Relaxed structures: CsMg4As3

One point defect at a time was put into CsMg4As3: As vacancy (8-fold site); Cs vacancy; Cs interstitial. The perfect cell has 32 atoms. Its lattice was held, and the atoms relaxed.

CsMg4As3 (P4/mmm), relaxed in vdW-DF-cx (SIESTA):
{"group": "P4/mmm", "cell": {"a": 4.489, "c": 10.645}, "sites": [["As", "1b", 0, 0, 0.5], ["As", "2h", 0.5, 0.5, 0.2097], ["Cs", "1a", 0, 0, 0], ["Mg", "4i", 0, 0.5, 0.3407]]}

A neutral As vacancy (8-fold site) in CsMg4As3 (P4/mmm), 32-atom cell, spin-polarized, relaxed in r2SCAN (VASP):
{"group": "I4/mmm", "cell": {"a": 8.939, "c": 21.645}, "sites": [["As", "2b", 0, 0, 0.5], ["As", "4c", 0, 0.5, 0], ["As", "16m", 0.2479, 0.2479, 0.1381], ["Cs", "4d", 0, 0.5, 0.25], ["Cs", "4e", 0, 0, 0.2477], ["Mg", "16n", 0, 0.2486, 0.074], ["Mg", "16n", 0, 0.2508, 0.4225]]}

A neutral As vacancy (8-fold site) in CsMg4As3 (P4/mmm), 32-atom cell, spin-polarized, relaxed in PBEsol (Quantum ESPRESSO):
{"group": "I4/mmm", "cell": {"a": 8.912, "c": 21.284}, "sites": [["As", "2b", 0, 0, 0.5], ["As", "4c", 0, 0.5, 0], ["As", "16m", 0.2481, 0.2481, 0.1424], ["Cs", "4d", 0, 0.5, 0.25], ["Cs", "4e", 0, 0, 0.2471], ["Mg", "16n", 0, 0.2473, 0.0758], ["Mg", "16n", 0, 0.2507, 0.4209]]}

A neutral As vacancy (8-fold site) in CsMg4As3 (P4/mmm), 32-atom cell, spin-polarized, relaxed in vdW-DF-cx (SIESTA) (doubtful):
{"group": "I4/mmm", "cell": {"a": 8.977, "c": 21.289}, "sites": [["As", "2b", 0, 0, 0.5], ["As", "4c", 0, 0.5, 0], ["As", "16m", 0.2477, 0.2477, 0.1438], ["Cs", "4d", 0, 0.5, 0.25], ["Cs", "4e", 0, 0, 0.2481], ["Mg", "16n", 0, 0.2457, 0.0754], ["Mg", "16n", 0, 0.2514, 0.4205]]}

A neutral Cs vacancy in CsMg4As3 (P4/mmm), 32-atom cell, relaxed in r2SCAN (VASP):
{"group": "I4/mmm", "cell": {"a": 8.939, "c": 21.645}, "sites": [["As", "4d", 0, 0.5, 0.25], ["As", "4e", 0, 0, 0.2461], ["As", "16m", 0.2455, 0.2455, 0.3882], ["Cs", "2b", 0, 0, 0.5], ["Cs", "4c", 0, 0.5, 0], ["Mg", "16n", 0, 0.2485, 0.3244], ["Mg", "16n", 0, 0.2502, 0.169]]}

A neutral Cs vacancy in CsMg4As3 (P4/mmm), 32-atom cell, relaxed in PBEsol (Quantum ESPRESSO):
{"group": "I4/mmm", "cell": {"a": 8.912, "c": 21.284}, "sites": [["As", "4d", 0, 0.5, 0.25], ["As", "4e", 0, 0, 0.2458], ["As", "16m", 0.2453, 0.2453, 0.3926], ["Cs", "2b", 0, 0, 0.5], ["Cs", "4c", 0, 0.5, 0], ["Mg", "16n", 0, 0.2482, 0.3259], ["Mg", "16n", 0, 0.2503, 0.1673]]}

A neutral Cs vacancy in CsMg4As3 (P4/mmm), 32-atom cell, relaxed in vdW-DF-cx (SIESTA):
{"group": "I4/mmm", "cell": {"a": 8.977, "c": 21.289}, "sites": [["As", "4d", 0, 0.5, 0.25], ["As", "4e", 0, 0, 0.2458], ["As", "16m", 0.2454, 0.2454, 0.3946], ["Cs", "2b", 0, 0, 0.5], ["Cs", "4c", 0, 0.5, 0], ["Mg", "16n", 0, 0.2483, 0.3266], ["Mg", "16n", 0, 0.2503, 0.1665]]}

A neutral Cs interstitial in CsMg4As3 (P4/mmm), 32-atom cell, relaxed in r2SCAN (VASP):
{"group": "Fmm2", "cell": {"a": 12.641, "b": 21.645, "c": 12.641}, "sites": [["As", "8b", 0.25, 0.25, 0.25], ["As", "8c", 0, 0.1193, 0.2651], ["As", "8c", 0, 0.1194, 0.7348], ["As", "8c", 0, 0.2476, 0], ["As", "16e", 0.2433, 0.109, 0], ["Cs", "4a", 0, 0, 0.123], ["Cs", "4a", 0, 0, 0.5004], ["Cs", "4a", 0, 0, 0.8763], ["Cs", "8d", 0.2495, 0, 0.2505], ["Mg", "16e", 0.1231, 0.1729, 0.1276], ["Mg", "16e", 0.1231, 0.1729, 0.8724], ["Mg", "16e", 0.1306, 0.1763, 0.3809], ["Mg", "16e", 0.1306, 0.1764, 0.6191]]}

A neutral Cs interstitial in CsMg4As3 (P4/mmm), 32-atom cell, relaxed in PBEsol (Quantum ESPRESSO):
{"group": "Fmm2", "cell": {"a": 12.603, "b": 21.284, "c": 12.603}, "sites": [["As", "8b", 0.25, 0.25, 0.25], ["As", "8c", 0, 0.1161, 0.2681], ["As", "8c", 0, 0.1161, 0.7319], ["As", "8c", 0, 0.2468, 0], ["As", "16e", 0.2428, 0.1049, 0], ["Cs", "4a", 0, 0, 0.1217], ["Cs", "4a", 0, 0, 0.5], ["Cs", "4a", 0, 0, 0.8782], ["Cs", "8d", 0.2499, 0, 0.2502], ["Mg", "16e", 0.1227, 0.171, 0.1282], ["Mg", "16e", 0.1227, 0.171, 0.8718], ["Mg", "16e", 0.1314, 0.1759, 0.3818], ["Mg", "16e", 0.1314, 0.1759, 0.6182]]}

A neutral Cs interstitial in CsMg4As3 (P4/mmm), 32-atom cell, relaxed in vdW-DF-cx (SIESTA):
{"group": "Fmm2", "cell": {"a": 12.695, "b": 21.289, "c": 12.695}, "sites": [["As", "8b", 0.25, 0.25, 0.25], ["As", "8c", 0, 0.1151, 0.7302], ["As", "8c", 0, 0.1151, 0.2698], ["As", "8c", 0, 0.2467, 0], ["As", "16e", 0.2416, 0.1027, 0], ["Cs", "4a", 0, 0, 0.1212], ["Cs", "4a", 0, 0, 0.5], ["Cs", "4a", 0, 0, 0.8788], ["Cs", "8d", 0.25, 0, 0.75], ["Mg", "16e", 0.1225, 0.1703, 0.8713], ["Mg", "16e", 0.1225, 0.1703, 0.1287], ["Mg", "16e", 0.1323, 0.1756, 0.6175], ["Mg", "16e", 0.1323, 0.1756, 0.3825]]}
